Relaxed structures from a DFT study of Zn at the coincidence interface of Ru(0001) with β-Si3N4(0001)

They can include metastable forms and reference structures, such as a clean host or a free molecule. Learned potentials proposed many of the starting structures, and made any amorphous part.

A slab (N96Ru150Si72Zn), relaxed in r2SCAN with the first 67 atoms held:
319
Lattice="13.5215 0 0 -6.7608 11.71 0 0 0 35.77" pbc="T T F"
N 11.282 1.07 15.294
N 2.063 1.39 15.295
N 6.953 1.432 15.294
N 4.525 4.998 15.295
N 0.169 5.326 15.295
N 8.827 5.316 15.28
N -2.257 8.893 15.28
N 2.044 9.211 15.294
N 6.948 9.215 15.28
Si 5.221 1.648 15.429
Si -1.186 2.462 15.429
Si 9.543 3.704 15.356
Si -1.563 5.524 15.421
Si 5.563 6.399 15.421
Si 2.723 7.604 15.429
Si 5.194 9.401 15.356
Si -1.219 10.318 15.356
Si -4.003 11.5 15.421
N 4.496 0.027 15.486
N -2.228 3.9 15.486
N 4.488 7.787 15.486
N 9.013 0.001 16.692
Si 10.805 0.17 16.692
Si 7.971 1.469 16.692
N 8.974 2.833 16.679
N 2.252 3.904 16.69
Si 8.375 6.158 16.708
N -4.508 7.808 16.66
Si -2.761 8.08 16.708
Si 7.904 9.185 16.708
Si 1.502 10.075 16.692
N -0.181 10.261 16.679
N 4.724 10.329 16.679
Si 1.597 2.174 16.758
N -0.166 2.264 16.848
N 4.882 2.631 16.848
Si 4.079 4.202 16.758
Si 1.082 5.337 16.758
N 2.041 6.818 16.848
N -2.109 6.414 16.856
N 6.606 6.427 16.856
N -4.501 10.583 16.856
Ru -3.128 5.488 18.645
Ru 6.313 7.772 18.645
Ru -3.189 10.163 18.645
Ru 2.24 0.791 18.666
Ru -0.457 0.888 18.69
Ru 6.22 3.066 18.69
Ru 9.002 3.11 18.708
Ru 4.955 5.45 18.666
Ru 7.588 5.405 18.734
Ru -0.438 5.472 18.666
Ru -1.716 7.775 18.734
Ru 0.995 7.76 18.69
Ru -0.434 10.147 18.708
Ru -5.877 10.243 18.734
Ru 4.95 10.166 18.708
Ru 4.944 0.763 18.763
Ru 3.578 3.05 18.85
Ru -1.814 3.144 18.763
Ru 0.849 3.183 18.85
Ru 2.329 5.48 18.85
Ru -4.508 7.808 18.815
Ru 3.627 7.806 18.763
Ru 7.614 0.785 18.866
Ru 10.392 0.82 18.866
Ru 2.272 10.108 18.866
Zn -5.267 10.049 5.425
N -2.249 3.896 6.502
N 4.512 7.784 6.496
N -2.268 11.703 6.491
N 11.282 1.05 6.694
N 2.054 1.436 6.715
N 6.945 1.423 6.715
N 4.48 4.944 6.699
N 0.216 5.32 6.706
N 8.806 5.329 6.691
N -2.268 8.854 6.687
N 2.086 9.244 6.697
N 6.976 9.211 6.687
Si -4.089 11.635 6.664
Si 9.574 3.941 6.938
Si 2.802 7.835 6.947
Si -1.472 10.235 6.922
Si 5.354 1.415 6.956
Si 12.099 2.409 6.95
Si -1.366 5.345 6.95
Si 5.314 6.282 6.95
Si 5.361 9.221 6.96
Si 10.761 0.197 8.048
Si 7.961 1.422 8.047
Si 1.567 2.283 8.045
Si 8.299 6.187 8.048
Si -2.751 7.99 8.044
Si 1.53 10.104 8.042
N 9.014 -0.001 8.068
N 9.062 2.844 8.141
N 2.252 3.91 8.096
Si 3.995 4.069 8.062
Si 1.216 5.316 8.062
N 6.519 6.43 8.147
N 9.007 7.8 8.061
Si 8.008 9.236 8.123
N 4.719 10.243 8.143
N -0.243 10.307 8.127
N -4.496 10.662 8.142
N 4.692 2.436 8.165
N -0.231 2.527 8.162
N -2.071 6.335 8.152
N 2.295 6.751 8.156
N 4.501 7.805 9.549
N -2.25 11.703 9.55
N 11.295 1.002 9.567
N 1.987 1.433 9.576
N 7.003 1.471 9.573
Si 5.241 1.615 9.622
Si -1.213 2.452 9.622
Si 9.492 3.729 9.608
N 11.265 3.903 9.556
N 4.535 4.903 9.575
N 8.735 5.327 9.563
N 0.241 5.38 9.578
Si -1.515 5.523 9.625
Si 5.534 6.348 9.625
Si 2.721 7.639 9.624
N -2.228 8.803 9.559
N 1.981 9.237 9.563
N 6.99 9.261 9.571
Si 5.236 9.421 9.625
Si -1.222 10.257 9.598
Si -4.032 11.548 9.569
N 9.012 0 11.017
Si 10.765 0.19 11.006
Si 7.972 1.427 11.005
Si 1.538 2.288 11.008
N 9.011 2.865 11.029
N 2.253 3.905 11.027
Si 4.008 4.084 11.014
Si 1.215 5.329 11.015
Si 8.293 6.197 10.999
N -2.028 6.375 11.048
N 6.53 6.373 11.046
N 2.248 6.771 11.049
N 9.011 7.809 10.999
Si -2.754 7.99 10.997
Si 7.986 9.244 11.009
Si 1.531 10.098 11.003
N -0.229 10.27 11.022
N 4.732 10.28 11.032
N -4.513 10.682 11.029
N -0.228 2.469 11.051
N 4.737 2.472 11.052
N 11.288 1.032 12.449
N 8.77 5.327 12.44
N -2.24 8.838 12.438
N 2.007 9.226 12.448
N 6.986 9.26 12.442
N 4.503 0.002 12.496
N 2.01 1.422 12.457
N 6.983 1.455 12.451
Si 5.221 1.617 12.5
Si -1.21 2.475 12.5
Si 9.513 3.719 12.468
N -2.252 3.906 12.498
N 4.525 4.935 12.458
N 0.223 5.357 12.459
Si -1.536 5.52 12.498
Si 5.544 6.375 12.498
Si 2.745 7.62 12.501
N 4.506 7.804 12.495
Si 5.223 9.419 12.473
Si -1.218 10.284 12.463
Si -4.015 11.526 12.483
N 9.013 0.001 13.916
Si 10.774 0.183 13.882
Si 7.975 1.437 13.882
Si 1.538 2.285 13.893
N -0.219 2.464 13.944
N 4.736 2.484 13.944
N 9.019 2.867 13.894
N 2.252 3.904 13.924
Si 4.01 4.093 13.895
Si 1.209 5.331 13.895
Si 8.296 6.196 13.873
N -2.032 6.381 13.94
N 6.539 6.376 13.939
N 2.241 6.765 13.943
N -4.509 7.808 13.893
Si -2.753 7.994 13.872
Si 7.978 9.238 13.874
Si 1.527 10.094 13.881
N -0.233 10.281 13.892
N 4.731 10.274 13.895
N -4.511 10.668 13.935
Ru 0.914 1.539 20.807
Ru 3.59 1.502 20.829
Ru 6.286 1.565 20.815
Ru 11.733 1.576 20.816
Ru -0.495 3.942 20.829
Ru 4.968 3.925 20.808
Ru 7.649 3.887 20.795
Ru 10.34 3.92 20.769
Ru 0.873 6.242 20.806
Ru 9.008 6.202 20.79
Ru 3.66 6.261 20.828
Ru -3.118 8.603 20.791
Ru -0.434 8.584 20.795
Ru 2.259 8.563 20.817
Ru 4.985 8.6 20.769
Ru 7.627 8.61 20.791
Ru -1.807 10.896 20.767
Ru 6.304 10.945 20.794
Ru 8.99 1.58 20.888
Ru 2.252 3.902 20.854
Ru -1.828 6.235 20.871
Ru 6.312 6.271 20.871
Ru -4.489 10.912 20.87
Ru 0.894 10.898 20.888
Ru 3.634 10.937 20.889
Ru 2.248 0.774 22.945
Ru 0.883 3.118 22.949
Ru 3.617 3.111 22.948
Ru -0.456 5.472 22.944
Ru 2.256 5.483 22.948
Ru 4.963 5.466 22.944
Ru 7.664 5.462 22.939
Ru 10.348 5.46 22.947
Ru -1.802 7.812 22.94
Ru 6.311 7.825 22.947
Ru -3.144 10.14 22.947
Ru 7.656 10.15 22.94
Ru 4.962 0.765 22.965
Ru 7.645 0.777 22.958
Ru 10.369 0.797 22.958
Ru 13.065 0.785 22.954
Ru 6.306 3.118 22.953
Ru 9.012 3.145 22.954
Ru 11.701 3.128 22.964
Ru -4.509 7.807 22.959
Ru 0.906 7.809 22.953
Ru 3.616 7.819 22.965
Ru -0.471 10.138 22.954
Ru 2.265 10.141 22.957
Ru 4.976 10.141 22.955
Ru 0.903 1.562 25.111
Ru 3.601 1.56 25.109
Ru 6.306 1.563 25.114
Ru 9.011 1.561 25.114
Ru 11.721 1.561 25.115
Ru -0.451 3.904 25.109
Ru 2.252 3.902 25.088
Ru 4.954 3.904 25.111
Ru 7.658 3.905 25.107
Ru 10.361 3.906 25.112
Ru -1.807 6.245 25.115
Ru 0.899 6.241 25.111
Ru 3.605 6.241 25.11
Ru 6.31 6.247 25.114
Ru 9.01 6.243 25.103
Ru -3.155 8.585 25.102
Ru -0.453 8.584 25.107
Ru 2.25 8.58 25.114
Ru 4.96 8.588 25.113
Ru 7.661 8.588 25.102
Ru -4.507 10.925 25.116
Ru -1.806 10.923 25.113
Ru 0.901 10.926 25.115
Ru 3.605 10.929 25.116
Ru 6.311 10.929 25.109
Ru -0.449 0.779 27.248
Ru 2.252 0.779 27.237
Ru 4.955 0.777 27.25
Ru 7.661 0.778 27.24
Ru 10.364 0.778 27.241
Ru 0.899 3.121 27.241
Ru 3.604 3.119 27.241
Ru 6.307 3.122 27.248
Ru 9.011 3.122 27.241
Ru -0.453 5.462 27.237
Ru 2.252 5.462 27.24
Ru 4.956 5.462 27.236
Ru 7.662 5.464 27.239
Ru 10.362 5.465 27.242
Ru -1.807 7.805 27.24
Ru 0.898 7.802 27.249
Ru 6.311 7.805 27.242
Ru -3.157 10.143 27.242
Ru -0.452 10.144 27.241
Ru 2.252 10.146 27.242
Ru 4.958 10.148 27.241
Ru 7.661 10.144 27.24
Ru 11.716 3.122 27.251
Ru 3.606 7.804 27.251
Ru 9.013 7.804 27.253
Ru 0.899 1.562 29.289
Ru 3.604 1.557 29.288
Ru 6.309 1.561 29.288
Ru 9.012 1.558 29.288
Ru 11.718 1.557 29.288
Ru -0.453 3.9 29.288
Ru 2.253 3.9 29.281
Ru 4.953 3.898 29.288
Ru 7.662 3.901 29.287
Ru 10.363 3.903 29.287
Ru -1.804 6.242 29.293
Ru 0.903 6.242 29.288
Ru 3.604 6.243 29.288
Ru 6.307 6.242 29.293
Ru 9.012 6.242 29.29
Ru -3.156 8.584 29.29
Ru -0.454 8.585 29.288
Ru 2.25 8.582 29.288
Ru 4.959 8.586 29.288
Ru 7.66 8.584 29.29
Ru -4.509 10.928 29.294
Ru -1.806 10.924 29.288
Ru 0.901 10.927 29.288
Ru 3.603 10.928 29.289
Ru 6.31 10.925 29.287

A slab (N96Ru150Si72Zn), relaxed in r2SCAN with the first 67 atoms held:
319
Lattice="13.5215 0 0 -6.7608 11.71 0 0 0 35.77" pbc="T T F"
N 11.282 1.07 15.294
N 2.063 1.39 15.295
N 6.953 1.432 15.294
N 4.525 4.998 15.295
N 0.169 5.326 15.295
N 8.827 5.316 15.28
N -2.257 8.893 15.28
N 2.044 9.211 15.294
N 6.948 9.215 15.28
Si 5.221 1.648 15.429
Si -1.186 2.462 15.429
Si 9.543 3.704 15.356
Si -1.563 5.524 15.421
Si 5.563 6.399 15.421
Si 2.723 7.604 15.429
Si 5.194 9.401 15.356
Si -1.219 10.318 15.356
Si -4.003 11.5 15.421
N 4.496 0.027 15.486
N -2.228 3.9 15.486
N 4.488 7.787 15.486
N 9.013 0.001 16.692
Si 10.805 0.17 16.692
Si 7.971 1.469 16.692
N 8.974 2.833 16.679
N 2.252 3.904 16.69
Si 8.375 6.158 16.708
N -4.508 7.808 16.66
Si -2.761 8.08 16.708
Si 7.904 9.185 16.708
Si 1.502 10.075 16.692
N -0.181 10.261 16.679
N 4.724 10.329 16.679
Si 1.597 2.174 16.758
N -0.166 2.264 16.848
N 4.882 2.631 16.848
Si 4.079 4.202 16.758
Si 1.082 5.337 16.758
N 2.041 6.818 16.848
N -2.109 6.414 16.856
N 6.606 6.427 16.856
N -4.501 10.583 16.856
Ru -3.128 5.488 18.645
Ru 6.313 7.772 18.645
Ru -3.189 10.163 18.645
Ru 2.24 0.791 18.666
Ru -0.457 0.888 18.69
Ru 6.22 3.066 18.69
Ru 9.002 3.11 18.708
Ru 4.955 5.45 18.666
Ru 7.588 5.405 18.734
Ru -0.438 5.472 18.666
Ru -1.716 7.775 18.734
Ru 0.995 7.76 18.69
Ru -0.434 10.147 18.708
Ru -5.877 10.243 18.734
Ru 4.95 10.166 18.708
Ru 4.944 0.763 18.763
Ru 3.578 3.05 18.85
Ru -1.814 3.144 18.763
Ru 0.849 3.183 18.85
Ru 2.329 5.48 18.85
Ru -4.508 7.808 18.815
Ru 3.627 7.806 18.763
Ru 7.614 0.785 18.866
Ru 10.392 0.82 18.866
Ru 2.272 10.108 18.866
N 4.504 0.002 6.5
N -2.253 3.906 6.499
N 4.506 7.806 6.5
N 11.256 1.064 6.699
N 2.05 1.436 6.706
N 6.972 1.413 6.7
N 4.492 4.963 6.706
N 0.216 5.315 6.706
N 8.81 5.338 6.694
N -2.267 8.867 6.694
N 2.051 9.238 6.7
N 6.976 9.219 6.694
Si 2.808 0.046 6.944
Si 5.39 1.45 6.945
Si 12.079 2.416 6.945
Si 9.57 3.949 6.933
Si -1.367 5.352 6.944
Si 5.316 6.315 6.944
Si 2.81 7.849 6.945
Si 5.393 9.256 6.933
Si -1.444 10.22 6.933
Si 10.762 0.187 8.049
Si 7.978 1.423 8.049
Si 8.298 6.202 8.045
Si -2.76 7.992 8.045
Si 7.98 9.23 8.045
Si 1.539 10.103 8.049
N 9.013 0.001 8.077
Si 1.538 2.299 8.057
N 9.059 2.851 8.14
N 2.252 3.905 8.085
Si 4.001 4.089 8.057
Si 1.219 5.327 8.057
N -4.508 7.808 8.07
N 4.697 10.247 8.14
N -0.238 10.326 8.14
N 4.696 2.439 8.154
N -0.238 2.521 8.154
N -2.063 6.343 8.151
N 6.522 6.423 8.151
N 2.3 6.753 8.154
N -4.462 10.658 8.151
N 4.505 0.001 9.553
N 11.294 1.003 9.568
N 1.978 1.429 9.576
N 7.005 1.475 9.568
Si 5.248 1.623 9.623
Si -1.221 2.451 9.623
Si 9.491 3.737 9.606
N -2.255 3.905 9.553
N 4.533 4.905 9.576
N 8.739 5.332 9.562
N 0.245 5.38 9.576
Si -1.512 5.526 9.621
Si 5.539 6.354 9.621
Si 2.731 7.639 9.623
N 4.506 7.808 9.553
N -2.228 8.808 9.562
N 1.98 9.235 9.568
N 7.007 9.283 9.562
Si 5.249 9.43 9.606
Si -1.222 10.257 9.606
Si -4.031 11.544 9.621
N 9.013 0.001 11.018
Si 10.769 0.186 11.005
Si 7.976 1.429 11.005
Si 1.534 2.293 11.014
N -0.229 2.47 11.049
N 4.736 2.473 11.049
N 9.012 2.868 11.027
N 2.252 3.905 11.024
Si 4.007 4.088 11.014
Si 1.216 5.333 11.014
Si 8.294 6.198 10.998
N -2.024 6.376 11.046
N 6.531 6.372 11.046
N 2.251 6.771 11.049
N -4.508 7.808 11.004
Si -2.754 7.99 10.998
Si 7.979 9.236 10.998
Si 1.534 10.099 11.005
N -0.229 10.277 11.027
N 4.736 10.279 11.027
N -4.511 10.675 11.046
N 11.289 1.031 12.45
N 6.984 1.457 12.45
N 8.771 5.327 12.44
N -2.239 8.839 12.44
N 2.007 9.226 12.45
N 6.986 9.258 12.44
N 4.503 0.003 12.497
N 2.009 1.422 12.458
Si 5.223 1.619 12.5
Si -1.212 2.475 12.5
Si 9.512 3.72 12.467
N -2.252 3.906 12.497
N 4.524 4.935 12.458
N 0.224 5.357 12.458
Si -1.535 5.52 12.496
Si 5.545 6.377 12.496
Si 2.747 7.62 12.5
N 4.506 7.804 12.497
Si 5.224 9.419 12.467
Si -1.218 10.284 12.467
Si -4.014 11.527 12.496
N 9.013 0.001 13.916
Si 10.776 0.182 13.882
Si 7.975 1.437 13.882
Si 1.538 2.287 13.895
N -0.219 2.464 13.943
N 4.736 2.485 13.943
N 9.019 2.868 13.894
N 2.252 3.905 13.923
Si 4.011 4.094 13.895
Si 1.209 5.333 13.895
Si 8.296 6.196 13.872
N -2.031 6.381 13.94
N 6.539 6.376 13.94
N 2.241 6.765 13.943
N -4.508 7.808 13.895
Si -2.753 7.993 13.872
Si 7.975 9.235 13.872
Si 1.528 10.094 13.882
N -0.233 10.283 13.894
N 4.732 10.273 13.894
N -4.511 10.667 13.939
Ru 0.915 1.539 20.807
Ru 3.591 1.502 20.83
Ru 6.285 1.566 20.815
Ru 11.733 1.576 20.816
Ru -0.495 3.943 20.829
Ru 4.968 3.925 20.807
Ru 7.648 3.888 20.795
Ru 10.34 3.92 20.769
Ru 0.873 6.242 20.807
Ru 9.008 6.203 20.791
Ru 3.66 6.261 20.828
Ru -3.118 8.603 20.791
Ru -0.434 8.584 20.795
Ru 2.259 8.562 20.817
Ru 4.985 8.6 20.769
Ru 7.627 8.61 20.79
Ru -1.807 10.896 20.768
Ru 6.304 10.945 20.794
Ru 8.991 1.581 20.888
Ru 2.252 3.902 20.854
Ru -1.829 6.235 20.872
Ru 6.312 6.271 20.872
Ru -4.49 10.912 20.87
Ru 0.893 10.898 20.887
Ru 3.634 10.937 20.889
Ru 2.248 0.775 22.944
Ru 0.883 3.119 22.948
Ru -0.456 5.472 22.944
Ru 2.257 5.482 22.95
Ru 4.962 5.465 22.946
Ru 7.664 5.463 22.939
Ru 10.348 5.461 22.945
Ru -1.802 7.812 22.941
Ru 6.312 7.825 22.947
Ru -3.144 10.141 22.947
Ru 7.656 10.15 22.94
Ru 4.962 0.766 22.964
Ru 7.645 0.777 22.958
Ru 10.368 0.797 22.958
Ru 13.066 0.785 22.954
Ru 3.617 3.114 22.951
Ru 6.306 3.119 22.952
Ru 9.012 3.146 22.954
Ru 11.701 3.13 22.964
Ru -4.509 7.808 22.959
Ru 0.906 7.809 22.953
Ru 3.616 7.819 22.963
Ru -0.471 10.139 22.953
Ru 2.264 10.141 22.957
Ru 4.976 10.141 22.954
Ru 0.904 1.561 25.11
Ru 3.601 1.561 25.114
Ru 6.304 1.563 25.114
Ru 9.012 1.561 25.113
Ru 11.721 1.561 25.114
Ru -0.451 3.906 25.108
Ru 2.252 3.903 25.097
Ru 4.953 3.904 25.118
Ru 7.659 3.906 25.106
Ru 10.361 3.906 25.111
Ru -1.807 6.245 25.115
Ru 0.899 6.241 25.116
Ru 3.605 6.241 25.116
Ru 6.309 6.247 25.118
Ru 9.01 6.244 25.102
Ru -3.154 8.585 25.101
Ru -0.453 8.584 25.106
Ru 2.249 8.58 25.113
Ru 4.962 8.588 25.112
Ru 7.661 8.589 25.102
Ru -4.507 10.925 25.116
Ru -1.806 10.924 25.113
Ru 0.901 10.926 25.116
Ru 3.605 10.929 25.114
Ru 6.311 10.929 25.109
Ru -0.45 0.778 27.249
Ru 2.252 0.776 27.237
Ru 7.661 0.778 27.242
Ru 10.365 0.779 27.243
Ru 0.892 3.117 27.237
Ru 3.604 3.118 27.237
Ru 6.313 3.119 27.245
Ru 9.012 3.122 27.242
Ru -0.456 5.463 27.237
Ru 2.251 5.464 27.238
Ru 4.957 5.463 27.234
Ru 7.665 5.466 27.24
Ru 10.362 5.465 27.243
Ru -1.807 7.805 27.24
Ru 0.895 7.804 27.25
Ru 3.606 7.812 27.247
Ru 6.314 7.807 27.243
Ru -3.157 10.142 27.243
Ru -0.452 10.144 27.242
Ru 2.252 10.147 27.243
Ru 4.958 10.149 27.243
Ru 7.661 10.144 27.241
Ru 4.955 0.773 27.25
Ru 11.716 3.122 27.252
Ru 9.013 7.805 27.253
Ru 0.899 1.555 29.288
Ru 3.604 1.558 29.292
Ru 6.309 1.553 29.287
Ru 9.016 1.556 29.29
Ru 11.715 1.556 29.289
Ru -0.458 3.905 29.288
Ru 2.21 3.875 29.29
Ru 4.997 3.874 29.298
Ru 7.667 3.906 29.287
Ru 10.363 3.899 29.29
Ru -1.805 6.244 29.295
Ru 0.904 6.239 29.292
Ru 6.307 6.239 29.297
Ru 9.014 6.244 29.291
Ru 3.604 6.295 29.3
Ru -3.156 8.582 29.291
Ru -0.456 8.586 29.289
Ru 2.245 8.585 29.287
Ru 4.965 8.588 29.289
Ru 7.662 8.586 29.291
Ru -4.509 10.927 29.295
Ru -1.806 10.922 29.289
Ru 0.902 10.927 29.291
Ru 3.603 10.932 29.29
Ru 6.309 10.924 29.29
Zn 3.594 4.677 31.289

A slab (N96Ru149Si72Zn), relaxed in r2SCAN with the first 67 atoms held:
318
Lattice="13.5215 0 0 -6.7608 11.71 0 0 0 35.77" pbc="T T F"
N 11.282 1.07 15.294
N 2.063 1.39 15.295
N 6.953 1.432 15.294
N 4.525 4.998 15.295
N 0.169 5.326 15.295
N 8.827 5.316 15.28
N -2.257 8.893 15.28
N 2.044 9.211 15.294
N 6.948 9.215 15.28
Si 5.221 1.648 15.429
Si -1.186 2.462 15.429
Si 9.543 3.704 15.356
Si -1.563 5.524 15.421
Si 5.563 6.399 15.421
Si 2.723 7.604 15.429
Si 5.194 9.401 15.356
Si -1.219 10.318 15.356
Si -4.003 11.5 15.421
N 4.496 0.027 15.486
N -2.228 3.9 15.486
N 4.488 7.787 15.486
N 9.013 0.001 16.692
Si 10.805 0.17 16.692
Si 7.971 1.469 16.692
N 8.974 2.833 16.679
N 2.252 3.904 16.69
Si 8.375 6.158 16.708
N -4.508 7.808 16.66
Si -2.761 8.08 16.708
Si 7.904 9.185 16.708
Si 1.502 10.075 16.692
N -0.181 10.261 16.679
N 4.724 10.329 16.679
Si 1.597 2.174 16.758
N -0.166 2.264 16.848
N 4.882 2.631 16.848
Si 4.079 4.202 16.758
Si 1.082 5.337 16.758
N 2.041 6.818 16.848
N -2.109 6.414 16.856
N 6.606 6.427 16.856
N -4.501 10.583 16.856
Ru -3.128 5.488 18.645
Ru 6.313 7.772 18.645
Ru -3.189 10.163 18.645
Ru 2.24 0.791 18.666
Ru -0.457 0.888 18.69
Ru 6.22 3.066 18.69
Ru 9.002 3.11 18.708
Ru 4.955 5.45 18.666
Ru 7.588 5.405 18.734
Ru -0.438 5.472 18.666
Ru -1.716 7.775 18.734
Ru 0.995 7.76 18.69
Ru -0.434 10.147 18.708
Ru -5.877 10.243 18.734
Ru 4.95 10.166 18.708
Ru 4.944 0.763 18.763
Ru 3.578 3.05 18.85
Ru -1.814 3.144 18.763
Ru 0.849 3.183 18.85
Ru 2.329 5.48 18.85
Ru -4.508 7.808 18.815
Ru 3.627 7.806 18.763
Ru 7.614 0.785 18.866
Ru 10.392 0.82 18.866
Ru 2.272 10.108 18.866
N 4.504 0.002 6.5
N -2.253 3.906 6.5
N 4.506 7.806 6.5
N 11.256 1.064 6.7
N 2.05 1.436 6.706
N 6.972 1.412 6.7
N 4.492 4.963 6.706
N 0.216 5.314 6.706
N 8.81 5.338 6.694
N -2.268 8.867 6.694
N 2.051 9.238 6.7
N 6.976 9.219 6.694
Si 2.808 0.046 6.945
Si 5.389 1.449 6.945
Si 12.079 2.415 6.945
Si 9.57 3.949 6.933
Si -1.367 5.352 6.945
Si 5.316 6.315 6.945
Si 2.81 7.849 6.945
Si 5.393 9.256 6.933
Si -1.444 10.22 6.933
Si 10.762 0.187 8.049
Si 7.977 1.423 8.049
Si 8.298 6.202 8.045
Si -2.76 7.992 8.045
Si 7.979 9.23 8.045
Si 1.539 10.103 8.049
N 9.013 0.001 8.077
Si 1.538 2.298 8.057
N 9.059 2.851 8.14
N 2.252 3.905 8.086
Si 4.001 4.089 8.057
Si 1.219 5.326 8.057
N -4.508 7.808 8.071
N 4.697 10.246 8.14
N -0.239 10.326 8.14
N 4.696 2.439 8.154
N -0.238 2.521 8.154
N -2.063 6.343 8.151
N 6.522 6.423 8.151
N 2.299 6.753 8.154
N -4.462 10.658 8.151
N 4.505 0.001 9.553
N 11.294 1.003 9.569
N 1.978 1.429 9.576
N 7.005 1.475 9.569
Si 5.248 1.623 9.623
Si -1.221 2.451 9.623
Si 9.491 3.737 9.606
N -2.255 3.905 9.553
N 4.533 4.905 9.576
N 8.739 5.332 9.562
N 0.245 5.38 9.576
Si -1.512 5.526 9.621
Si 5.539 6.354 9.621
Si 2.731 7.639 9.623
N 4.506 7.807 9.553
N -2.228 8.808 9.562
N 1.98 9.235 9.569
N 7.007 9.283 9.562
Si 5.249 9.43 9.606
Si -1.222 10.257 9.606
Si -4.031 11.544 9.621
N 9.013 0.001 11.019
Si 10.769 0.186 11.005
Si 7.976 1.429 11.005
Si 1.534 2.293 11.014
N -0.229 2.47 11.05
N 4.736 2.473 11.05
N 9.012 2.868 11.027
N 2.252 3.905 11.025
Si 4.007 4.088 11.014
Si 1.216 5.333 11.014
Si 8.294 6.198 10.998
N -2.024 6.376 11.046
N 6.531 6.372 11.046
N 2.251 6.771 11.05
N -4.508 7.808 11.005
Si -2.754 7.99 10.998
Si 7.979 9.236 10.998
Si 1.534 10.099 11.005
N -0.229 10.277 11.027
N 4.736 10.279 11.027
N -4.511 10.675 11.046
N 11.289 1.031 12.45
N 6.984 1.457 12.45
N 8.771 5.327 12.44
N -2.239 8.838 12.44
N 2.007 9.226 12.45
N 6.986 9.258 12.44
N 4.503 0.003 12.497
N 2.009 1.422 12.458
Si 5.223 1.619 12.501
Si -1.212 2.475 12.501
Si 9.512 3.72 12.467
N -2.252 3.906 12.497
N 4.524 4.935 12.458
N 0.224 5.357 12.458
Si -1.535 5.52 12.497
Si 5.545 6.377 12.496
Si 2.747 7.62 12.501
N 4.506 7.804 12.497
Si 5.224 9.419 12.467
Si -1.218 10.284 12.467
Si -4.014 11.527 12.497
N 9.013 0.001 13.916
Si 10.776 0.182 13.882
Si 7.975 1.437 13.882
Si 1.538 2.287 13.895
N -0.219 2.464 13.943
N 4.735 2.485 13.943
N 9.019 2.868 13.894
N 2.252 3.905 13.923
Si 4.011 4.094 13.895
Si 1.209 5.333 13.895
Si 8.296 6.196 13.872
N -2.031 6.381 13.94
N 6.539 6.376 13.94
N 2.241 6.765 13.943
N -4.508 7.808 13.895
Si -2.754 7.993 13.872
Si 7.975 9.235 13.872
Si 1.528 10.094 13.882
N -0.233 10.283 13.894
N 4.732 10.273 13.894
N -4.511 10.667 13.939
Ru 0.915 1.537 20.804
Ru 3.59 1.501 20.827
Ru 6.286 1.565 20.815
Ru 11.733 1.576 20.816
Ru -0.496 3.943 20.827
Ru 4.969 3.926 20.805
Ru 7.647 3.887 20.795
Ru 10.341 3.92 20.769
Ru 0.872 6.242 20.804
Ru 9.008 6.203 20.79
Ru 3.662 6.261 20.826
Ru -3.118 8.603 20.79
Ru -0.433 8.583 20.795
Ru 2.259 8.563 20.817
Ru 4.984 8.599 20.769
Ru 7.627 8.61 20.79
Ru -1.807 10.897 20.767
Ru 6.304 10.947 20.793
Ru 8.991 1.58 20.889
Ru 2.252 3.903 20.858
Ru -1.827 6.234 20.876
Ru 6.31 6.271 20.875
Ru -4.489 10.914 20.874
Ru 0.894 10.898 20.888
Ru 3.633 10.937 20.889
Ru 0.885 3.119 22.946
Ru 3.616 3.112 22.946
Ru 2.256 5.482 22.946
Ru 7.664 5.462 22.941
Ru 10.348 5.46 22.948
Ru -1.802 7.812 22.942
Ru 6.311 7.826 22.949
Ru -3.144 10.141 22.948
Ru 7.656 10.15 22.941
Ru 2.248 0.774 22.956
Ru 4.962 0.765 22.964
Ru 7.644 0.777 22.958
Ru 10.369 0.797 22.958
Ru 13.065 0.784 22.953
Ru 6.308 3.119 22.952
Ru 9.012 3.146 22.953
Ru 11.699 3.13 22.963
Ru -0.457 5.473 22.955
Ru 4.965 5.466 22.955
Ru -4.509 7.808 22.961
Ru 0.905 7.811 22.953
Ru 3.617 7.82 22.965
Ru -0.471 10.138 22.954
Ru 2.265 10.141 22.958
Ru 4.976 10.141 22.954
Ru 0.901 1.562 25.104
Ru 3.603 1.56 25.103
Ru 6.306 1.564 25.117
Ru 9.011 1.564 25.112
Ru 11.722 1.562 25.118
Ru -0.452 3.904 25.104
Ru 2.252 3.903 25.1
Ru 4.956 3.903 25.105
Ru 7.658 3.904 25.107
Ru 10.362 3.906 25.112
Ru -1.804 6.243 25.121
Ru 0.898 6.243 25.105
Ru 3.607 6.244 25.104
Ru 6.307 6.245 25.12
Ru 9.01 6.246 25.104
Ru -3.156 8.584 25.102
Ru -0.452 8.583 25.105
Ru 2.251 8.58 25.117
Ru 4.96 8.587 25.111
Ru 7.663 8.587 25.102
Ru -4.507 10.927 25.122
Ru -1.806 10.925 25.111
Ru 0.899 10.925 25.114
Ru 3.607 10.928 25.114
Ru 6.312 10.93 25.108
Ru -0.451 0.779 27.249
Ru 2.253 0.783 27.238
Ru 7.666 0.776 27.236
Ru 10.36 0.776 27.236
Ru 0.916 3.129 27.21
Ru 3.587 3.128 27.21
Ru 6.308 3.12 27.248
Ru 9.011 3.128 27.244
Ru 2.252 5.446 27.207
Ru -0.449 5.459 27.24
Ru 4.953 5.461 27.24
Ru 7.663 5.463 27.24
Ru 10.361 5.463 27.242
Ru -1.806 7.806 27.24
Ru 0.898 7.805 27.249
Ru 6.311 7.807 27.242
Ru -3.155 10.143 27.242
Ru -0.457 10.141 27.243
Ru 4.963 10.145 27.243
Ru 7.66 10.143 27.24
Ru 2.252 10.153 27.237
Ru 4.956 0.777 27.25
Ru 11.716 3.12 27.251
Ru 3.606 7.806 27.251
Ru 9.013 7.805 27.262
Ru 0.88 1.536 29.289
Ru 3.625 1.533 29.289
Ru 6.321 1.552 29.283
Ru 9.012 1.564 29.289
Ru 11.706 1.55 29.283
Ru -0.489 3.894 29.288
Ru 4.99 3.892 29.287
Ru 7.614 3.902 29.29
Ru 10.41 3.903 29.291
Ru -1.805 6.244 29.301
Ru 6.309 6.243 29.3
Ru 9.012 6.245 29.291
Ru 0.894 6.272 29.287
Ru 3.612 6.274 29.288
Ru -0.432 8.547 29.29
Ru 4.937 8.548 29.29
Ru -3.16 8.584 29.291
Ru 2.251 8.599 29.284
Ru 7.664 8.584 29.291
Ru -4.509 10.924 29.3
Ru 0.898 10.923 29.288
Ru 3.606 10.923 29.289
Ru -1.828 10.962 29.29
Ru 6.332 10.963 29.289
Zn 2.252 3.899 29.515
